Relaxed structures from a DFT study of an adatom of S on free-standing monolayer 1T-PtS2

They can include metastable forms and reference structures, such as a clean host or a free molecule. Learned potentials proposed many of the starting structures, and made any amorphous part.

A slab (Pt25S51, charge +2), relaxed in r2SCAN+rVV10:
76
Lattice="17.6178 0 0 -8.8089 15.2574 0 0 0 18" pbc="T T F"
S 7.035 4.039 6.922
S 10.585 4.037 6.923
S 8.809 7.1 6.903
S 1.761 1.011 7.03
S 5.232 0.974 7.048
S 8.81 0.969 6.989
S 15.857 1.006 7.04
S 0 4.075 6.989
S 3.507 4.07 6.97
S 14.112 4.068 6.973
S -1.757 7.147 7.002
S 1.758 7.148 7.003
S 5.268 7.138 6.96
S 12.351 7.136 6.958
S 0.001 10.193 7.048
S 7.024 10.197 7.007
S 10.594 10.195 7.004
S 8.81 13.161 7.036
S 12.392 0.971 7.054
S -3.523 10.207 7.051
S 3.524 10.208 7.055
S -5.331 13.248 7.135
S -1.787 13.209 7.053
S 1.789 13.209 7.057
S 5.332 13.251 7.145
Pt 0.004 0.007 8.225
Pt 8.809 3.042 8.179
Pt -1.761 3.068 8.245
Pt 1.763 3.07 8.242
Pt 5.286 3.053 8.207
Pt 12.333 3.053 8.209
Pt -3.521 6.108 8.221
Pt 0.001 6.117 8.239
Pt 3.522 6.109 8.221
Pt 7.046 6.087 8.164
Pt 10.574 6.086 8.164
Pt 8.81 9.104 8.182
Pt 12.335 9.143 8.25
Pt 7.034 0.008 8.257
Pt 10.584 0.008 8.259
Pt 3.536 0.052 8.344
Pt 5.284 9.144 8.253
Pt -1.762 9.164 8.276
Pt 1.763 9.164 8.278
Pt -3.537 12.212 8.33
Pt 0 12.215 8.294
Pt 3.538 12.212 8.337
Pt 14.082 0.051 8.359
Pt 7.082 12.145 8.356
Pt 10.538 12.145 8.353
S 5.302 5.077 9.43
S 8.81 5.071 9.399
S 12.317 5.077 9.431
S 7.066 8.087 9.435
S 10.554 8.087 9.433
S 0.003 2.042 9.492
S 3.528 2.097 9.527
S 7.056 2.065 9.469
S 10.561 2.066 9.47
S 14.091 2.1 9.535
S -1.765 5.095 9.477
S 1.767 5.095 9.477
S -3.534 8.12 9.493
S 0 8.131 9.507
S 3.534 8.12 9.495
S 8.811 11.042 9.531
S -1.76 11.193 9.541
S 1.758 11.193 9.544
S -0.001 14.281 9.502
S -5.29 11.142 9.57
S 5.293 11.142 9.575
S -3.528 14.269 9.575
S 3.524 14.268 9.583
S -7.241 14.11 9.68
S 7.25 14.115 9.677
S 8.815 14.001 11.097

A slab (Pt25S51, charge +2), relaxed in r2SCAN+rVV10:
76
Lattice="17.6178 0 0 -8.8089 15.2574 0 0 0 18" pbc="T T F"
S 12.335 1.03 7.143
S 10.527 4.095 7.143
S 14.084 4.067 7.138
S 8.782 1.032 7.189
S 15.859 1.021 7.25
S -1.736 7.108 7.18
S 12.31 7.138 7.187
S -3.51 10.186 7.211
S 0.031 10.157 7.207
S -1.766 13.209 7.212
S 1.789 13.213 7.18
S 5.189 1.015 7.322
S 0.033 4.035 7.301
S 6.979 4.084 7.258
S 1.781 7.101 7.266
S 5.271 7.131 7.285
S 8.762 7.174 7.259
S 3.553 10.171 7.266
S 10.528 10.26 7.322
S 5.336 13.217 7.304
S 3.476 4.032 7.356
S 7.058 10.237 7.357
S -5.262 13.21 7.4
S 1.713 0.907 7.616
S 8.881 13.323 7.618
Pt 7.053 0.002 8.442
Pt 10.577 0.018 8.388
Pt 8.789 3.061 8.425
Pt 12.306 3.07 8.381
Pt 10.555 6.119 8.423
Pt 14.086 6.094 8.388
Pt -1.742 9.14 8.438
Pt -5.28 9.151 8.44
Pt 0.025 12.201 8.438
Pt 14.045 0.033 8.476
Pt 15.803 3.088 8.477
Pt -0.002 6.104 8.492
Pt 3.521 6.105 8.542
Pt 7.029 6.115 8.514
Pt 1.777 9.149 8.49
Pt 5.286 9.16 8.542
Pt -3.458 12.17 8.531
Pt 3.525 12.214 8.493
Pt 5.266 3.051 8.568
Pt 8.803 9.176 8.566
Pt 1.747 3.037 8.654
Pt -6.954 12.181 8.731
Pt 7.053 12.23 8.659
Pt -5.218 15.191 8.728
Pt 17.438 0.106 8.799
S 10.57 2.054 9.637
S 12.318 5.081 9.635
S 7.077 2.023 9.721
S 14.02 2.082 9.687
S -1.81 5.12 9.702
S 8.823 5.08 9.701
S -3.519 8.111 9.657
S -0.007 8.139 9.706
S 10.598 8.119 9.719
S -1.69 11.151 9.714
S 1.759 11.2 9.704
S 0.028 14.255 9.658
S 3.474 14.271 9.701
S 1.743 5.124 9.802
S 5.294 5.092 9.794
S 3.518 8.143 9.77
S 7.049 8.13 9.792
S -5.155 11.072 9.821
S 5.244 11.189 9.804
S -3.358 14.188 9.822
S 3.548 2.033 9.898
S -0.124 2.216 9.904
S 8.823 11.168 9.9
S 6.832 14.257 9.912
S -6.377 13.857 10.342
S -8.035 14.809 10.862

A slab (Pt25S51, charge +2), relaxed in r2SCAN+rVV10:
76
Lattice="17.6178 0 0 -8.8089 15.2574 0 0 0 18" pbc="T T F"
S 1.764 0.998 6.835
S 5.281 1.012 6.814
S 8.812 1.013 6.79
S 12.339 1.017 6.791
S 15.853 1.018 6.815
S 0.007 4.058 6.835
S 3.514 4.058 6.831
S 7.041 4.067 6.797
S 10.571 4.069 6.77
S 14.098 4.061 6.791
S -1.748 7.115 6.805
S 1.767 7.11 6.825
S 5.277 7.121 6.811
S 8.797 7.126 6.799
S 12.345 7.121 6.793
S -3.507 10.178 6.787
S 0.01 10.161 6.813
S 3.528 10.164 6.822
S 7.04 10.189 6.809
S 10.571 10.198 6.815
S -5.263 13.205 6.803
S -1.754 13.213 6.799
S 1.769 13.213 6.813
S 5.289 13.221 6.826
S 8.81 13.216 6.826
Pt 7.052 0.001 8.036
Pt 10.577 0.003 8.041
Pt 8.814 3.051 8.026
Pt 12.327 3.054 8.029
Pt -3.516 6.093 8.038
Pt 7.042 6.099 8.045
Pt 10.573 6.104 8.019
Pt -5.287 9.161 8.019
Pt 8.818 9.163 8.032
Pt 14.085 0.01 8.059
Pt 1.761 3.041 8.096
Pt 5.299 3.048 8.054
Pt 15.836 3.056 8.061
Pt -0.002 6.102 8.071
Pt 3.529 6.1 8.072
Pt 1.767 9.146 8.067
Pt -1.756 9.151 8.051
Pt 5.288 9.153 8.064
Pt -7.027 12.202 8.073
Pt -3.501 12.198 8.054
Pt 0.009 12.198 8.054
Pt 3.52 12.201 8.067
Pt 7.04 12.208 8.08
Pt -5.259 15.226 8.083
Pt 8.783 15.25 8.095
S -0.025 2.031 9.318
S 3.545 2.014 9.31
S 7.068 2.033 9.293
S 10.571 2.047 9.278
S 14.069 2.046 9.304
S -1.77 5.085 9.31
S 1.763 5.083 9.312
S 5.293 5.074 9.309
S 8.82 5.083 9.275
S 12.323 5.084 9.274
S -3.539 8.142 9.269
S -0.005 8.136 9.307
S 3.533 8.133 9.315
S 7.069 8.143 9.286
S 10.578 8.135 9.277
S -5.264 11.186 9.312
S -1.754 11.181 9.299
S 1.761 11.186 9.306
S 5.285 11.185 9.311
S 8.818 11.19 9.316
S -3.498 14.222 9.318
S -0.001 14.248 9.275
S 3.519 14.248 9.295
S 7.025 14.242 9.328
S -7.072 14.313 9.32
S -7.065 14.359 11.23

A slab (Pt25S51, charge +2, net moment 2 μB), relaxed in r2SCAN+rVV10:
76
Lattice="17.6178 0 0 -8.8089 15.2574 0 0 0 18" pbc="T T F"
S 1.75 1.01 6.819
S 5.286 1.012 6.782
S 8.813 1.013 6.782
S 12.349 1.009 6.817
S 15.859 1.017 6.824
S -0.009 4.066 6.805
S 3.52 4.071 6.782
S 7.05 4.07 6.76
S 10.58 4.071 6.783
S 14.108 4.065 6.807
S -1.76 7.122 6.806
S 1.756 7.123 6.794
S 5.284 7.125 6.781
S 8.816 7.126 6.783
S 12.342 7.125 6.797
S -3.521 10.172 6.807
S 0 10.171 6.805
S 3.522 10.181 6.803
S 7.048 10.189 6.816
S 10.575 10.184 6.806
S -5.292 13.216 6.805
S -1.761 13.216 6.795
S 1.77 13.216 6.804
S 5.285 13.221 6.82
S 8.811 13.224 6.824
Pt 3.53 0.007 8.034
Pt 7.05 0.001 8.032
Pt 10.568 0.007 8.032
Pt 12.328 3.05 8.034
Pt 1.772 3.053 8.033
Pt 5.291 3.054 8.014
Pt 8.808 3.054 8.015
Pt 0.002 6.105 8.05
Pt 3.526 6.104 8.032
Pt 7.05 6.1 8.014
Pt 10.573 6.104 8.034
Pt 5.291 9.148 8.032
Pt 1.761 9.152 8.049
Pt 8.806 9.15 8.034
Pt -0.002 12.205 8.049
Pt 0.015 0.008 8.091
Pt 14.083 0.005 8.085
Pt -1.759 3.057 8.071
Pt -3.522 6.106 8.051
Pt -5.281 9.153 8.051
Pt -1.761 9.154 8.051
Pt -7.04 12.204 8.072
Pt -3.52 12.206 8.05
Pt 3.519 12.202 8.068
Pt 7.047 12.192 8.085
S 0.015 2.048 9.318
S 3.542 2.045 9.282
S 7.05 2.046 9.264
S 10.557 2.043 9.283
S 14.086 2.044 9.316
S -1.759 5.092 9.296
S 1.771 5.079 9.278
S 5.297 5.082 9.264
S 8.801 5.081 9.265
S 12.328 5.077 9.278
S -3.526 8.135 9.297
S 0.005 8.135 9.296
S 3.536 8.137 9.278
S 7.048 8.12 9.283
S 10.561 8.137 9.278
S -5.278 11.186 9.296
S -1.761 11.193 9.296
S 1.757 11.185 9.292
S 5.281 11.174 9.315
S 8.814 11.176 9.317
S -7.028 14.245 9.318
S 0.006 14.25 9.278
S 3.51 14.243 9.315
S 7.054 14.243 9.32
S -3.524 14.251 9.278
S 7.043 14.236 11.24

A slab (Pt25S51), relaxed in r2SCAN+rVV10:
76
Lattice="17.6178 0 0 -8.8089 15.2574 0 0 0 18" pbc="T T F"
S 1.788 1.033 6.823
S 5.289 1.018 6.833
S 8.806 1.018 6.832
S 12.307 1.033 6.822
S 15.857 1.024 6.833
S -0.001 4.071 6.841
S 3.526 4.072 6.832
S 7.047 4.07 6.829
S 10.569 4.073 6.832
S 14.096 4.071 6.841
S -1.761 7.122 6.843
S 1.76 7.122 6.841
S 5.284 7.118 6.832
S 8.811 7.118 6.833
S 12.335 7.122 6.841
S 7.048 10.142 6.823
S -3.522 10.172 6.844
S 0 10.172 6.843
S 3.522 10.173 6.841
S 10.573 10.173 6.842
S -5.284 13.222 6.842
S -1.761 13.222 6.841
S 1.761 13.222 6.841
S 5.281 13.221 6.832
S 8.815 13.221 6.833
Pt 0.014 0.009 8.08
Pt 3.53 0.004 8.08
Pt 7.048 0.001 8.082
Pt 10.565 0.004 8.079
Pt 14.081 0.008 8.079
Pt -1.761 3.054 8.088
Pt 1.768 3.056 8.079
Pt 5.288 3.054 8.077
Pt 8.807 3.054 8.076
Pt 12.327 3.057 8.079
Pt -3.523 6.104 8.087
Pt 0 6.104 8.087
Pt 3.524 6.104 8.082
Pt 7.048 6.102 8.077
Pt 10.571 6.104 8.082
Pt 5.285 9.149 8.08
Pt 8.81 9.149 8.08
Pt -5.284 9.155 8.088
Pt -1.761 9.155 8.089
Pt 1.762 9.155 8.087
Pt -7.046 12.206 8.09
Pt -3.523 12.207 8.088
Pt 0 12.207 8.088
Pt 3.523 12.206 8.089
Pt 7.048 12.191 8.079
S 0.009 2.035 9.328
S 3.529 2.039 9.325
S 7.048 2.037 9.323
S 10.566 2.038 9.324
S 14.085 2.035 9.327
S -1.761 5.086 9.333
S 1.763 5.086 9.33
S 5.287 5.086 9.323
S 8.808 5.086 9.323
S 12.332 5.086 9.33
S -3.523 8.138 9.334
S 0.001 8.138 9.333
S 3.525 8.138 9.33
S 7.047 8.132 9.325
S 10.57 8.138 9.331
S -5.285 11.19 9.335
S -1.761 11.19 9.334
S 1.763 11.19 9.334
S 5.29 11.182 9.328
S 8.804 11.182 9.329
S -7.042 14.249 9.329
S -3.523 14.243 9.331
S 0.001 14.242 9.33
S 3.52 14.249 9.327
S 7.048 14.24 9.257
S 7.046 14.238 11.178

A slab (Pt25S51), relaxed in r2SCAN+rVV10:
76
Lattice="17.6178 0 0 -8.8089 15.2574 0 0 0 18" pbc="T T F"
S 8.79 1.047 7.149
S 12.315 1.034 7.126
S 10.524 4.097 7.149
S 14.072 4.078 7.126
S 12.299 7.124 7.148
S 6.99 4.082 7.249
S -1.742 7.111 7.175
S 8.77 7.166 7.248
S -3.514 10.175 7.205
S 0.026 10.159 7.198
S -1.759 13.215 7.205
S 1.781 13.214 7.176
S 5.222 1.032 7.293
S 15.884 1.002 7.26
S 0.04 4.04 7.29
S 3.483 4.023 7.349
S 1.78 7.104 7.251
S 5.276 7.127 7.279
S 3.548 10.167 7.251
S 7.068 10.232 7.349
S 10.528 10.222 7.292
S 5.332 13.205 7.29
S -5.266 13.214 7.378
S 1.704 0.911 7.613
S 8.873 13.33 7.612
Pt 7.07 0.005 8.441
Pt 10.561 0.014 8.39
Pt 8.793 3.065 8.429
Pt 12.301 3.071 8.374
Pt 10.553 6.112 8.428
Pt 14.079 6.107 8.389
Pt -1.745 9.14 8.433
Pt 12.341 9.135 8.44
Pt 0.022 12.201 8.434
Pt 14.042 0.021 8.454
Pt 15.813 3.089 8.453
Pt -0.002 6.104 8.477
Pt 3.519 6.1 8.53
Pt 7.035 6.112 8.509
Pt 1.771 9.151 8.475
Pt 5.287 9.163 8.53
Pt -3.466 12.174 8.513
Pt 3.523 12.21 8.478
Pt 5.274 3.047 8.556
Pt 8.808 9.169 8.554
Pt 1.74 3.044 8.652
Pt -6.968 12.168 8.69
Pt 7.044 12.232 8.651
Pt -5.212 15.21 8.691
Pt 17.452 0.098 8.851
S 10.564 2.044 9.634
S 12.322 5.089 9.633
S 7.084 2.021 9.718
S 14.025 2.076 9.654
S -1.813 5.12 9.678
S 8.819 5.082 9.705
S -3.515 8.112 9.656
S -0.006 8.14 9.702
S 3.516 8.144 9.75
S 10.602 8.115 9.717
S -1.697 11.153 9.704
S 1.758 11.195 9.702
S 0.027 14.248 9.657
S 3.47 14.27 9.679
S 1.741 5.133 9.788
S 5.29 5.093 9.782
S 7.045 8.133 9.782
S -5.166 11.065 9.786
S 5.236 11.186 9.788
S -3.355 14.201 9.787
S 3.553 2.034 9.892
S -0.149 2.223 9.89
S 8.825 11.165 9.891
S 6.811 14.277 9.89
S -6.358 13.843 10.231
S -7.977 14.782 10.874

A slab (Pt25S51, charge +1, net moment 1 μB), relaxed in r2SCAN+rVV10:
76
Lattice="17.6178 0 0 -8.8089 15.2574 0 0 0 18" pbc="T T F"
S 1.763 1.013 6.808
S 5.285 1.017 6.794
S 8.812 1.017 6.795
S 12.331 1.015 6.811
S 15.857 1.008 6.825
S -0.007 4.062 6.816
S 3.52 4.069 6.797
S 7.048 4.072 6.787
S 10.576 4.07 6.798
S 14.103 4.061 6.818
S -1.76 7.117 6.815
S 1.758 7.12 6.806
S 5.283 7.126 6.796
S 8.814 7.125 6.796
S 12.339 7.119 6.806
S -3.519 10.168 6.813
S 0 10.168 6.813
S 3.52 10.181 6.806
S 7.048 10.189 6.818
S 10.578 10.18 6.805
S -5.283 13.217 6.809
S -1.76 13.218 6.805
S 1.763 13.219 6.811
S 5.281 13.216 6.817
S 8.819 13.214 6.816
Pt 3.534 0.002 8.046
Pt 7.048 0.001 8.042
Pt 10.562 0.003 8.049
Pt 1.77 3.052 8.049
Pt 5.289 3.054 8.036
Pt 8.807 3.055 8.037
Pt 3.525 6.103 8.045
Pt 7.049 6.105 8.036
Pt 10.572 6.103 8.046
Pt 5.29 9.158 8.041
Pt 8.807 9.157 8.04
Pt -1.76 3.048 8.075
Pt 12.326 3.053 8.052
Pt -3.522 6.101 8.058
Pt 0.002 6.101 8.058
Pt -5.282 9.153 8.054
Pt -1.76 9.151 8.059
Pt 1.763 9.153 8.054
Pt -7.035 12.204 8.065
Pt -3.518 12.204 8.055
Pt -0.002 12.204 8.055
Pt 3.516 12.205 8.066
Pt 7.05 12.191 8.072
Pt -8.78 15.254 8.081
Pt 5.26 15.256 8.082
S 0.019 2.036 9.314
S 3.537 2.038 9.293
S 7.048 2.04 9.283
S 10.558 2.039 9.295
S 14.079 2.036 9.315
S -1.76 5.084 9.306
S 1.771 5.081 9.295
S 5.292 5.086 9.284
S 8.805 5.086 9.284
S 12.327 5.083 9.296
S -3.526 8.134 9.302
S 0.006 8.134 9.302
S 3.538 8.14 9.285
S 7.049 8.134 9.291
S 10.56 8.141 9.285
S -5.279 11.186 9.304
S -1.76 11.189 9.302
S 1.759 11.187 9.304
S 5.283 11.184 9.316
S 8.816 11.185 9.317
S -7.025 14.239 9.317
S -3.52 14.246 9.289
S -0.002 14.246 9.291
S 3.504 14.241 9.318
S 7.043 14.299 9.285
S 7.046 14.26 11.213

A slab (Pt25S51, charge +1, net moment 1 μB), relaxed in r2SCAN+rVV10:
76
Lattice="17.6178 0 0 -8.8089 15.2574 0 0 0 18" pbc="T T F"
S 12.328 1.028 7.134
S 10.528 4.094 7.143
S 14.083 4.069 7.133
S 8.785 1.037 7.163
S -1.739 7.108 7.175
S 12.304 7.132 7.162
S -3.513 10.181 7.206
S 0.028 10.157 7.2
S -1.764 13.211 7.207
S 1.785 13.212 7.175
S 5.199 1.017 7.313
S 15.877 1.007 7.259
S 0.038 4.035 7.294
S 3.48 4.025 7.349
S 6.983 4.08 7.251
S 1.781 7.102 7.255
S 5.274 7.128 7.28
S 8.768 7.171 7.251
S 3.55 10.167 7.256
S 7.065 10.233 7.349
S 10.529 10.248 7.313
S 5.335 13.209 7.294
S -5.265 13.212 7.391
S 1.711 0.908 7.611
S 8.878 13.323 7.61
Pt 7.061 0.003 8.439
Pt 10.568 0.014 8.385
Pt 8.792 3.061 8.423
Pt 12.306 3.068 8.375
Pt 10.555 6.114 8.422
Pt 14.082 6.101 8.385
Pt -5.28 9.142 8.437
Pt -1.744 9.139 8.432
Pt 0.024 12.2 8.432
Pt 14.044 0.023 8.465
Pt 15.811 3.087 8.465
Pt -0.002 6.102 8.481
Pt 3.52 6.1 8.533
Pt 7.033 6.112 8.508
Pt 1.773 9.149 8.479
Pt 5.287 9.161 8.533
Pt -3.462 12.171 8.522
Pt 3.525 12.21 8.481
Pt 5.27 3.045 8.559
Pt 8.808 9.173 8.558
Pt 1.744 3.04 8.651
Pt -6.961 12.176 8.713
Pt 7.048 12.229 8.652
Pt -5.215 15.199 8.713
Pt 17.451 0.097 8.826
S 10.568 2.048 9.631
S 12.321 5.084 9.631
S 7.083 2.021 9.718
S 14.024 2.076 9.67
S -1.812 5.119 9.686
S 8.823 5.079 9.698
S -3.519 8.111 9.652
S -0.007 8.138 9.701
S 10.601 8.114 9.717
S -1.692 11.15 9.706
S 1.759 11.197 9.701
S 0.027 14.251 9.652
S 3.471 14.269 9.687
S 1.742 5.127 9.791
S 5.293 5.089 9.782
S 3.518 8.142 9.754
S 7.049 8.13 9.782
S -5.159 11.067 9.806
S 5.24 11.187 9.792
S -3.355 14.193 9.807
S 3.55 2.035 9.898
S -0.133 2.217 9.897
S 8.822 11.166 9.898
S 6.824 14.263 9.9
S -6.359 13.845 10.303
S -8.005 14.792 10.867

A slab (Pt25S51, charge +1, net moment 1 μB), relaxed in HSE06:
76
Lattice="17.6268 0 0 -8.8134 15.2653 0 0 0 18" pbc="T T F"
S 8.792 1.032 7.176
S 12.341 1.02 7.165
S 10.542 4.091 7.162
S 14.1 4.068 7.165
S -1.739 7.113 7.203
S 12.316 7.135 7.175
S -3.513 10.187 7.23
S 0.025 10.163 7.228
S -1.765 13.215 7.23
S 1.784 13.215 7.203
S 5.196 1.003 7.336
S 15.895 1 7.285
S 0.038 4.038 7.316
S 6.992 4.076 7.258
S 1.779 7.107 7.276
S 5.277 7.13 7.29
S 8.78 7.172 7.257
S 3.548 10.171 7.276
S 10.542 10.264 7.335
S 5.336 13.213 7.316
S 3.484 4.026 7.358
S 7.069 10.236 7.358
S -5.272 13.22 7.402
S 1.714 0.917 7.605
S 8.877 13.323 7.605
Pt 7.068 0.002 8.439
Pt 10.571 0.011 8.392
Pt 8.801 3.061 8.418
Pt 12.316 3.067 8.38
Pt 10.563 6.113 8.418
Pt 14.089 6.106 8.392
Pt -1.746 9.144 8.439
Pt 12.345 9.144 8.438
Pt 0.022 12.206 8.439
Pt 14.056 0.018 8.471
Pt 5.276 3.042 8.544
Pt 15.826 3.084 8.471
Pt 0 6.105 8.483
Pt 3.524 6.101 8.525
Pt 7.042 6.111 8.493
Pt 1.773 9.154 8.481
Pt 5.292 9.164 8.525
Pt 8.817 9.175 8.544
Pt -3.468 12.179 8.521
Pt 3.527 12.213 8.483
Pt 1.748 3.046 8.642
Pt 7.05 12.229 8.643
Pt -6.97 12.182 8.703
Pt -5.222 15.21 8.704
Pt 17.474 0.089 8.818
S 10.572 2.047 9.612
S 12.327 5.087 9.612
S -3.526 8.117 9.634
S 0.021 14.261 9.634
S 7.089 2.023 9.691
S 14.035 2.074 9.654
S -1.811 5.117 9.668
S 5.302 5.086 9.744
S 8.829 5.08 9.667
S -0.006 8.142 9.686
S 3.524 8.142 9.727
S 7.06 8.131 9.744
S 10.606 8.115 9.69
S -1.7 11.158 9.69
S 1.76 11.2 9.686
S 3.477 14.276 9.668
S 1.748 5.128 9.766
S -5.173 11.082 9.783
S 5.247 11.187 9.766
S -3.37 14.204 9.783
S 3.557 2.04 9.871
S -0.119 2.204 9.877
S 8.825 11.165 9.871
S 6.846 14.266 9.877
S -6.348 13.843 10.321
S -7.998 14.792 10.838

A slab (Pt25S51), relaxed in HSE06:
76
Lattice="17.6268 0 0 -8.8134 15.2653 0 0 0 18" pbc="T T F"
S 1.783 1.029 6.838
S 5.292 1.018 6.843
S 8.811 1.018 6.843
S 12.319 1.029 6.838
S 15.865 1.023 6.849
S 3.528 4.073 6.843
S 7.051 4.071 6.839
S 10.575 4.074 6.842
S 5.287 7.121 6.843
S 8.815 7.121 6.843
S 7.051 10.155 6.84
S -0.001 4.072 6.853
S 14.104 4.072 6.852
S -1.762 7.125 6.855
S 1.761 7.125 6.852
S 12.341 7.125 6.852
S -3.524 10.176 6.855
S 0 10.176 6.855
S 3.524 10.178 6.853
S 10.579 10.178 6.854
S -5.287 13.227 6.853
S -1.762 13.227 6.852
S 1.763 13.227 6.853
S 5.285 13.227 6.85
S 8.818 13.227 6.851
Pt 0.014 0.008 8.075
Pt 3.532 0.002 8.07
Pt 7.051 0 8.072
Pt 10.571 0.002 8.07
Pt 14.089 0.008 8.074
Pt -1.762 3.055 8.08
Pt 1.768 3.057 8.069
Pt 5.29 3.054 8.066
Pt 8.812 3.054 8.065
Pt 12.334 3.057 8.069
Pt -3.525 6.107 8.078
Pt 0 6.107 8.078
Pt 3.526 6.106 8.072
Pt 7.051 6.104 8.066
Pt 10.577 6.106 8.071
Pt -5.287 9.159 8.078
Pt -1.762 9.159 8.08
Pt 1.763 9.159 8.078
Pt 5.288 9.153 8.07
Pt 8.815 9.153 8.07
Pt -7.049 12.211 8.081
Pt -3.524 12.212 8.078
Pt 0 12.212 8.078
Pt 3.524 12.211 8.081
Pt 7.051 12.197 8.077
S 7.05 14.249 9.241
S 0.01 2.038 9.299
S 3.531 2.039 9.293
S 7.051 2.037 9.291
S 10.571 2.039 9.293
S 14.092 2.037 9.298
S -1.762 5.089 9.303
S 1.765 5.088 9.299
S 5.29 5.087 9.292
S 8.812 5.087 9.291
S 12.338 5.088 9.298
S -3.525 8.141 9.303
S 0.001 8.141 9.303
S 3.527 8.14 9.299
S 7.051 8.135 9.294
S 10.575 8.14 9.299
S -5.287 11.194 9.304
S -1.762 11.195 9.303
S 1.763 11.194 9.304
S 5.291 11.185 9.3
S 8.811 11.185 9.3
S -3.525 14.249 9.299
S 0 14.249 9.299
S -7.043 14.255 9.3
S 3.519 14.255 9.299
S 7.048 14.254 11.162

A slab (Pt25S51, charge -1, net moment 1 μB), relaxed in r2SCAN+rVV10:
76
Lattice="17.6178 0 0 -8.8089 15.2574 0 0 0 18" pbc="T T F"
S 8.797 1.05 7.138
S 12.323 1.034 7.127
S 10.529 4.099 7.149
S 14.075 4.077 7.126
S 6.997 4.069 7.234
S -1.745 7.108 7.17
S 1.781 7.103 7.245
S 12.3 7.122 7.15
S 8.777 7.17 7.247
S -3.515 10.173 7.197
S 0.029 10.157 7.192
S -1.748 13.222 7.19
S 1.775 13.222 7.16
S 5.23 1.032 7.288
S 15.887 0.997 7.267
S 0.041 4.034 7.29
S 3.486 4.021 7.348
S 5.278 7.121 7.282
S 3.548 10.166 7.253
S 10.525 10.216 7.307
S 5.338 13.211 7.289
S -5.207 13.253 7.322
S 7.067 10.232 7.354
S 1.712 0.903 7.616
S 8.874 13.319 7.639
Pt 7.078 0.003 8.431
Pt 10.565 0.013 8.384
Pt 8.797 3.065 8.425
Pt 12.305 3.071 8.375
Pt 10.553 6.114 8.431
Pt 14.081 6.107 8.389
Pt -5.273 9.134 8.44
Pt -1.744 9.141 8.426
Pt 0.031 12.201 8.425
Pt 14.047 0.019 8.46
Pt 15.815 3.087 8.456
Pt -0.001 6.102 8.473
Pt 3.519 6.098 8.529
Pt 7.035 6.105 8.508
Pt 1.772 9.149 8.472
Pt 5.285 9.158 8.532
Pt -3.464 12.176 8.498
Pt 3.519 12.21 8.475
Pt 5.28 3.056 8.551
Pt 8.805 9.172 8.562
Pt 1.742 3.036 8.653
Pt -6.951 12.175 8.702
Pt 7.037 12.226 8.661
Pt -5.204 15.206 8.69
Pt 17.449 0.096 8.861
S 10.567 2.043 9.633
S 12.325 5.089 9.636
S 0.035 14.244 9.648
S 7.087 2.022 9.709
S 14.028 2.077 9.659
S -1.81 5.123 9.68
S 8.817 5.081 9.702
S -3.505 8.111 9.657
S -0.007 8.137 9.697
S 10.602 8.116 9.718
S -1.695 11.153 9.697
S 1.756 11.185 9.707
S 3.47 14.265 9.676
S 1.739 5.131 9.785
S 5.282 5.096 9.791
S 3.508 8.139 9.755
S 7.041 8.141 9.789
S -5.153 11.071 9.774
S 5.233 11.176 9.794
S -3.346 14.194 9.774
S 3.56 2.042 9.893
S -0.145 2.226 9.895
S 8.756 11.133 9.926
S 6.806 14.265 9.903
S -6.339 13.845 10.227
S -7.958 14.797 10.874

A slab (Pt25S51, charge -1, net moment 1 μB), relaxed in r2SCAN+rVV10:
76
Lattice="17.6178 0 0 -8.8089 15.2574 0 0 0 18" pbc="T T F"
S 5.303 1.021 6.796
S 8.794 1.021 6.796
S 1.82 1.051 6.772
S 12.275 1.051 6.769
S -0.001 4.066 6.823
S 3.536 4.081 6.797
S 7.049 4.069 6.796
S 10.561 4.081 6.796
S 14.1 4.066 6.823
S -1.76 7.119 6.814
S 1.763 7.12 6.814
S 5.282 7.105 6.797
S 8.815 7.104 6.796
S 12.335 7.12 6.813
S 7.048 10.105 6.771
S -3.522 10.172 6.813
S 0.003 10.172 6.814
S 3.526 10.176 6.823
S 10.572 10.176 6.822
S -5.287 13.222 6.822
S -1.76 13.223 6.814
S 1.768 13.221 6.823
S 15.857 1.01 6.855
S 5.293 13.227 6.855
S 8.805 13.226 6.854
Pt 5.288 3.052 8.045
Pt 8.81 3.052 8.044
Pt 7.049 6.102 8.045
Pt 0.042 0.023 8.079
Pt 3.532 0.003 8.053
Pt 7.049 0 8.055
Pt 10.566 0.003 8.053
Pt 14.055 0.024 8.08
Pt -1.76 3.053 8.08
Pt 1.77 3.056 8.053
Pt 12.328 3.055 8.053
Pt -3.522 6.103 8.061
Pt 0.002 6.103 8.062
Pt 3.526 6.103 8.056
Pt 10.572 6.103 8.055
Pt 5.287 9.147 8.054
Pt 8.811 9.147 8.053
Pt -5.283 9.154 8.061
Pt -1.76 9.154 8.059
Pt 1.764 9.155 8.062
Pt -7.044 12.205 8.08
Pt -3.522 12.206 8.061
Pt 0.002 12.206 8.062
Pt 3.525 12.206 8.081
Pt 7.05 12.159 8.079
S 0.019 2.049 9.32
S 3.531 2.037 9.292
S 7.049 2.036 9.292
S 10.567 2.038 9.291
S 14.079 2.05 9.321
S -1.76 5.095 9.313
S 1.765 5.092 9.308
S 5.289 5.085 9.293
S 8.809 5.085 9.292
S 12.332 5.092 9.308
S -3.52 8.138 9.305
S 0 8.138 9.306
S 3.521 8.133 9.308
S 7.049 8.131 9.292
S 10.577 8.133 9.307
S -5.275 11.184 9.312
S -1.76 11.187 9.305
S 1.755 11.184 9.313
S 5.283 11.166 9.32
S 8.816 11.166 9.32
S -7.024 14.247 9.32
S -3.516 14.238 9.308
S -0.005 14.239 9.308
S 3.503 14.248 9.321
S 7.05 14.24 9.296
S 7.056 14.239 11.231
